Relaxed structures: Fm-3m Al(111) on P4/mmm Sr2Nb5O9(001)

15 cells of Al(111) on 6 of Sr2Nb5O9(001), with [10-1] along [100]; the film is strained by +2.0% and −1.9% in the plane and +0.2% along its normal. The learned potential PET-MAD placed the film on the substrate, for up to three pairs of terminations. DFT then relaxed up to 6 Å on each side of the interface, with the rest of the substrate held and the rest of the film rigid, and the same atoms of each slab alone.

The interface (Al90Nb30O54Sr12), relaxed in r2SCAN+rVV10:
186
Lattice="-8.28 0 0 -4.14 -12.4201 0 0 0 38.4" pbc="T T F"
O -10.375 -10.366 7.131
O -6.235 -10.366 7.131
O -6.235 -6.226 7.131
O -2.095 -6.226 7.131
O -6.235 -2.086 7.131
O -2.095 -2.086 7.131
Sr -12.403 -12.416 7.468
Sr -8.263 -12.416 7.468
Sr -8.263 -8.276 7.468
Sr -4.123 -8.276 7.468
Sr -8.263 -4.136 7.468
Sr -4.123 -4.136 7.468
Nb -10.349 -10.351 9.08
Nb -6.209 -10.351 9.08
O -8.283 -10.349 9.078
O -4.143 -10.349 9.078
O -10.345 -8.284 9.078
O -6.205 -8.284 9.078
Nb -10.349 -6.211 9.08
O -8.283 -6.209 9.078
Nb -6.209 -6.211 9.08
O -4.143 -6.209 9.078
O -6.205 -4.144 9.078
O -2.065 -4.144 9.078
O -8.283 -2.069 9.078
Nb -6.209 -2.071 9.08
O -4.143 -2.069 9.078
Nb -2.069 -2.071 9.08
O -6.205 -0.004 9.078
O -2.065 -0.004 9.078
O -10.359 -10.357 11.034
O -6.219 -10.357 11.034
O -6.219 -6.217 11.034
O -2.079 -6.217 11.034
O -6.219 -2.076 11.034
O -2.079 -2.076 11.034
Sr -12.415 -12.417 11.263
Sr -8.275 -12.417 11.263
Sr -8.275 -8.277 11.263
Sr -4.135 -8.277 11.263
Sr -8.275 -4.137 11.263
Sr -4.135 -4.137 11.263
O -8.282 -10.379 12.928
O -10.349 -8.282 12.913
O -6.212 -8.282 12.903
O -4.144 -6.188 12.911
O -4.141 -10.368 12.996
O -8.281 -6.197 12.99
O -6.23 -4.131 13.007
O -2.056 -4.133 12.955
O -8.281 -2.067 13.032
O -4.146 -2.059 12.968
O -6.231 -0.007 13.017
O -2.053 -0.008 13.019
Nb -10.358 -10.36 13.14
Nb -6.204 -10.365 13.137
Nb -10.346 -6.202 13.125
Nb -6.22 -6.199 13.13
Nb -6.22 -2.068 13.17
Nb -2.068 -2.068 13.163
O -8.279 -8.281 15.042
Nb -6.209 -8.279 15.032
O -4.138 -8.276 15.037
Nb -8.284 -10.352 15.071
Nb -10.348 -8.272 15.059
Nb -4.139 -6.206 15.054
O -4.148 -4.137 15.106
Nb -2.072 -4.144 15.113
Nb -4.147 -2.067 15.123
O -4.143 0 15.144
Nb -10.356 -12.412 15.186
O -4.142 -12.415 15.183
Nb -4.138 -10.342 15.163
Nb -8.282 -6.216 15.165
O -8.281 -4.147 15.158
Nb -6.215 -4.144 15.169
Nb -8.284 -2.072 15.204
Nb -2.069 -0.005 15.189
O -8.277 -10.328 17.123
O -6.207 -8.29 17.074
O -10.353 -8.246 17.09
O -4.131 -6.22 17.105
Nb -6.268 -10.283 17.183
Nb -10.291 -10.249 17.183
Nb -6.136 -6.298 17.18
Nb -2.119 -6.199 17.233
O -2.07 -4.143 17.161
O -4.151 -2.072 17.176
Nb -2.124 -2.116 17.232
O -10.459 -12.383 17.293
O -6.09 -12.4 17.296
O -4.141 -10.157 17.253
O -8.271 -6.404 17.252
O -6.296 -4.186 17.279
O -8.295 -2.119 17.296
Nb -6.176 -2.086 17.269
Al -10.904 -12.209 19.234
Al -5.602 -12.227 19.219
Al -4.118 -9.733 19.189
Al -8.225 -6.902 19.172
Al -6.681 -4.424 19.257
Al -8.258 -2.126 19.312
Al -5.472 -7.091 19.822
Al -2.706 -7.148 19.837
Al -9.526 -4.587 19.775
Al -8.236 -12.063 19.933
Al -9.631 -9.601 19.857
Al -6.852 -9.59 19.862
Al -4.005 -4.634 19.864
Al -5.428 -2.108 19.938
Al -2.692 -2.151 19.953
Al -4.053 -11.163 21.811
Al -6.846 -6.199 22.04
Al -8.16 -3.698 22.034
Al -9.608 -11.207 22.132
Al -6.788 -11.217 22.115
Al -10.965 -8.729 22.099
Al -8.202 -8.681 22.118
Al -5.434 -8.743 22.072
Al -4.061 -6.256 22.113
Al -9.548 -6.23 22.074
Al -5.459 -3.776 22.115
Al -2.644 -3.776 22.146
Al -6.848 -1.216 22.053
Al -1.262 -1.224 22.053
Al -4.059 -1.27 22.178
Al -10.945 -10.386 24.409
Al -8.184 -10.386 24.409
Al -5.424 -10.386 24.409
Al -9.565 -7.902 24.409
Al -6.804 -7.902 24.409
Al -4.044 -7.902 24.409
Al -8.184 -5.418 24.409
Al -5.424 -5.418 24.409
Al -2.664 -5.418 24.409
Al -6.805 -2.933 24.409
Al -4.045 -2.933 24.409
Al -1.284 -2.933 24.409
Al -8.184 -0.45 24.409
Al -5.425 -0.45 24.409
Al -2.664 -0.45 24.409
Al -10.945 -12.042 26.71
Al -8.184 -12.042 26.71
Al -5.424 -12.042 26.71
Al -9.565 -9.557 26.71
Al -6.804 -9.557 26.71
Al -4.045 -9.557 26.71
Al -8.184 -7.074 26.71
Al -5.425 -7.074 26.71
Al -2.664 -7.074 26.71
Al -9.565 -4.59 26.71
Al -6.804 -4.59 26.71
Al -4.045 -4.59 26.71
Al -8.184 -2.106 26.71
Al -5.425 -2.106 26.71
Al -2.664 -2.106 26.71
Al -9.561 -11.189 29.005
Al -6.801 -11.189 29.005
Al -4.041 -11.189 29.005
Al -10.941 -8.705 29.005
Al -8.181 -8.705 29.005
Al -5.421 -8.705 29.005
Al -9.561 -6.221 29.005
Al -6.801 -6.221 29.005
Al -4.041 -6.221 29.005
Al -8.181 -3.737 29.005
Al -5.421 -3.737 29.005
Al -2.661 -3.737 29.005
Al -6.801 -1.253 29.005
Al -4.041 -1.253 29.005
Al -1.281 -1.253 29.005
Al -10.941 -10.343 31.324
Al -8.181 -10.343 31.324
Al -5.421 -10.343 31.324
Al -9.561 -7.859 31.324
Al -6.801 -7.859 31.324
Al -4.041 -7.859 31.324
Al -8.181 -5.375 31.324
Al -5.421 -5.375 31.324
Al -2.661 -5.375 31.324
Al -6.801 -2.891 31.324
Al -4.041 -2.891 31.324
Al -1.281 -2.891 31.324
Al -8.181 -0.407 31.324
Al -5.421 -0.407 31.324
Al -2.661 -0.407 31.324

The strained slab of Fm-3m Al(111) alone (Al90), relaxed in r2SCAN+rVV10:
90
Lattice="-8.28 0 0 -4.14 -12.4201 0 0 0 25.6" pbc="T T F"
Al -10.963 -12.008 6.992
Al -8.203 -12.008 6.992
Al -5.443 -12.008 6.992
Al -9.583 -9.524 6.992
Al -6.823 -9.524 6.992
Al -4.063 -9.524 6.992
Al -8.203 -7.04 6.992
Al -5.443 -7.04 6.992
Al -2.683 -7.04 6.992
Al -9.583 -4.556 6.992
Al -6.823 -4.556 6.992
Al -4.063 -4.556 6.992
Al -8.203 -2.071 6.992
Al -5.443 -2.071 6.992
Al -2.683 -2.071 6.992
Al -9.587 -11.163 9.338
Al -6.827 -11.163 9.338
Al -4.067 -11.163 9.338
Al -10.967 -8.679 9.338
Al -8.207 -8.679 9.338
Al -5.447 -8.679 9.338
Al -9.587 -6.195 9.338
Al -6.827 -6.195 9.338
Al -4.067 -6.195 9.338
Al -8.207 -3.711 9.338
Al -5.447 -3.711 9.338
Al -2.687 -3.711 9.338
Al -6.827 -1.227 9.338
Al -4.067 -1.227 9.338
Al -1.307 -1.227 9.338
Al -10.955 -10.33 11.649
Al -8.195 -10.33 11.649
Al -5.435 -10.33 11.649
Al -9.575 -7.846 11.649
Al -6.815 -7.846 11.649
Al -4.055 -7.846 11.649
Al -8.195 -5.362 11.649
Al -5.435 -5.362 11.649
Al -2.675 -5.362 11.649
Al -6.815 -2.878 11.649
Al -4.055 -2.878 11.649
Al -1.295 -2.878 11.649
Al -8.195 -0.394 11.649
Al -5.435 -0.394 11.649
Al -2.675 -0.394 11.649
Al -10.955 -11.986 13.95
Al -8.195 -11.986 13.95
Al -5.435 -11.986 13.95
Al -9.575 -9.502 13.95
Al -6.815 -9.502 13.95
Al -4.055 -9.502 13.95
Al -8.195 -7.018 13.95
Al -5.435 -7.018 13.95
Al -2.675 -7.018 13.95
Al -9.575 -4.534 13.95
Al -6.815 -4.534 13.95
Al -4.055 -4.534 13.95
Al -8.195 -2.05 13.95
Al -5.435 -2.05 13.95
Al -2.675 -2.05 13.95
Al -9.571 -11.134 16.245
Al -6.811 -11.134 16.245
Al -4.051 -11.134 16.245
Al -10.951 -8.65 16.245
Al -8.191 -8.65 16.245
Al -5.431 -8.65 16.245
Al -9.571 -6.166 16.245
Al -6.811 -6.166 16.245
Al -4.051 -6.166 16.245
Al -8.191 -3.682 16.245
Al -5.431 -3.682 16.245
Al -2.671 -3.682 16.245
Al -6.811 -1.198 16.245
Al -4.051 -1.198 16.245
Al -1.291 -1.198 16.245
Al -10.951 -10.288 18.564
Al -8.191 -10.288 18.564
Al -5.431 -10.288 18.564
Al -9.572 -7.804 18.564
Al -6.811 -7.804 18.564
Al -4.051 -7.804 18.564
Al -8.191 -5.32 18.564
Al -5.431 -5.32 18.564
Al -2.671 -5.32 18.564
Al -6.811 -2.836 18.564
Al -4.051 -2.836 18.564
Al -1.291 -2.836 18.564
Al -8.191 -0.351 18.564
Al -5.431 -0.351 18.564
Al -2.671 -0.351 18.564

The interface (Al90Nb30O54Sr12), relaxed in r2SCAN+rVV10:
186
Lattice="-8.28 0 0 -4.14 -12.4201 0 0 0 38.4" pbc="T T F"
O -10.355 -12.418 6.936
O -6.215 -12.418 6.936
O -8.279 -10.347 6.939
O -4.139 -10.347 6.939
O -10.355 -8.278 6.936
O -6.215 -8.278 6.936
O -8.279 -6.207 6.939
O -4.139 -6.207 6.939
O -6.215 -4.138 6.936
O -2.075 -4.138 6.936
O -8.279 -2.067 6.939
O -4.139 -2.067 6.939
Nb -10.345 -10.343 7.057
Nb -6.205 -10.343 7.057
Nb -10.345 -6.203 7.057
Nb -6.205 -6.203 7.057
Nb -6.205 -2.063 7.057
Nb -2.065 -2.063 7.057
Nb -8.279 -10.351 8.996
Nb -4.139 -10.351 8.996
Nb -10.347 -8.287 8.997
Nb -6.207 -8.287 8.997
Nb -8.279 -6.211 8.996
Nb -4.139 -6.211 8.996
Nb -6.207 -4.146 8.997
Nb -2.067 -4.146 8.997
Nb -8.279 -2.071 8.996
Nb -4.139 -2.071 8.996
Nb -6.208 -0.006 8.997
Nb -2.067 -0.006 8.997
O -8.279 -8.281 9.12
O -4.139 -8.281 9.12
O -8.279 -4.141 9.12
O -4.139 -4.141 9.12
O -8.279 -0.001 9.12
O -4.139 -0.001 9.12
Nb -10.348 -10.35 11.037
Nb -6.208 -10.35 11.037
Nb -10.348 -6.21 11.037
Nb -6.208 -6.21 11.037
Nb -6.208 -2.07 11.037
Nb -2.068 -2.07 11.037
O -8.28 -10.35 11.186
O -4.14 -10.35 11.186
O -10.35 -8.28 11.186
O -6.21 -8.28 11.186
O -8.28 -6.21 11.186
O -4.14 -6.21 11.186
O -6.21 -4.14 11.186
O -2.07 -4.14 11.186
O -8.28 -2.07 11.186
O -4.14 -2.07 11.186
O -6.21 0 11.186
O -2.07 0 11.186
Sr -8.309 -4.153 12.941
Sr -4.109 -4.128 12.942
Sr -8.254 -12.393 12.951
Sr -4.149 -12.401 12.96
Sr -8.303 -8.307 12.953
Sr -4.131 -8.299 12.962
O -10.203 -10.352 13.083
O -6.352 -10.344 13.083
O -2.127 -6.168 13.104
O -2.011 -2.102 13.104
O -6.088 -6.126 13.165
O -6.332 -2.148 13.166
O -4.138 -10.351 14.728
O -8.239 -6.201 14.911
O -4.181 -2.078 14.912
O -6.21 -12.416 14.987
Nb -10.353 -10.363 15.042
Nb -6.206 -10.333 15.043
O -10.354 -8.277 14.986
O -6.207 -8.268 15.015
O -6.208 -0.008 15.023
Nb -6.212 -6.21 15.082
Nb -2.094 -6.215 15.072
O -2.068 -4.136 15.069
Nb -6.208 -2.068 15.082
Nb -2.046 -2.06 15.072
O -8.278 -10.345 15.238
O -4.137 -6.207 15.248
O -8.283 -2.064 15.248
O -6.212 -4.139 15.282
Sr -8.383 -8.211 16.841
Sr -4.044 -0.066 16.835
Sr -4.14 -12.276 16.86
O -5.837 -10.387 16.881
O -10.715 -10.302 16.881
Sr -4.138 -8.418 16.865
O -10.026 -6.234 16.917
Sr -8.369 -4.263 16.875
Sr -4.05 -4.008 16.876
O -2.394 -2.031 16.918
O -6.4 -6.407 17.13
O -6.023 -1.878 17.134
Al -6.259 -6.465 18.963
Al -6.163 -1.808 18.968
Al -10.369 -9.076 19.949
Al -3.533 -6.596 19.915
Al -0.614 -1.675 19.935
Al -11.712 -11.626 20.044
Al -8.992 -11.618 19.988
Al -6.212 -11.625 19.966
Al -7.574 -9.066 20
Al -8.948 -6.602 19.98
Al -7.561 -4.153 20.048
Al -4.87 -4.137 20.047
Al -2.074 -4.127 19.985
Al -3.49 -1.669 19.989
Al -4.87 -9.091 20.055
Al -10.341 -10.751 22.299
Al -7.584 -10.76 22.308
Al -4.823 -10.766 22.328
Al -8.963 -8.259 22.281
Al -6.213 -8.264 22.318
Al -3.445 -8.253 22.282
Al -7.564 -5.812 22.295
Al -4.839 -5.809 22.286
Al -2.066 -5.777 22.281
Al -8.955 -3.278 22.299
Al -6.202 -3.283 22.301
Al -3.443 -3.286 22.315
Al -7.567 -0.839 22.276
Al -4.837 -0.825 22.291
Al -2.062 -0.818 22.288
Al -10.319 -12.419 24.613
Al -7.559 -12.419 24.613
Al -4.799 -12.419 24.613
Al -8.939 -9.935 24.613
Al -6.179 -9.935 24.613
Al -3.419 -9.935 24.613
Al -10.319 -7.451 24.613
Al -7.559 -7.451 24.613
Al -4.799 -7.451 24.613
Al -8.939 -4.967 24.613
Al -6.179 -4.967 24.613
Al -3.419 -4.967 24.613
Al -7.559 -2.483 24.613
Al -4.799 -2.483 24.613
Al -2.039 -2.483 24.613
Al -11.699 -11.591 26.914
Al -8.939 -11.591 26.914
Al -6.179 -11.591 26.914
Al -10.319 -9.107 26.914
Al -7.559 -9.107 26.914
Al -4.799 -9.107 26.914
Al -8.939 -6.623 26.914
Al -6.179 -6.623 26.914
Al -3.419 -6.623 26.914
Al -7.559 -4.139 26.914
Al -4.799 -4.139 26.914
Al -2.039 -4.139 26.914
Al -6.179 -1.655 26.914
Al -3.419 -1.655 26.914
Al -0.659 -1.655 26.914
Al -10.315 -10.738 29.209
Al -7.555 -10.738 29.209
Al -4.795 -10.738 29.209
Al -8.935 -8.254 29.209
Al -6.175 -8.254 29.209
Al -3.415 -8.254 29.209
Al -7.555 -5.77 29.209
Al -4.795 -5.77 29.209
Al -2.035 -5.77 29.209
Al -8.935 -3.286 29.209
Al -6.175 -3.286 29.209
Al -3.415 -3.286 29.209
Al -7.555 -0.802 29.209
Al -4.795 -0.802 29.209
Al -2.035 -0.802 29.209
Al -10.315 -12.376 31.528
Al -7.555 -12.376 31.528
Al -4.795 -12.376 31.528
Al -8.935 -9.892 31.528
Al -6.175 -9.892 31.528
Al -3.415 -9.892 31.528
Al -10.315 -7.408 31.528
Al -7.555 -7.408 31.528
Al -4.795 -7.408 31.528
Al -8.935 -4.924 31.528
Al -6.175 -4.924 31.528
Al -3.415 -4.924 31.528
Al -7.555 -2.44 31.528
Al -4.795 -2.44 31.528
Al -2.035 -2.44 31.528
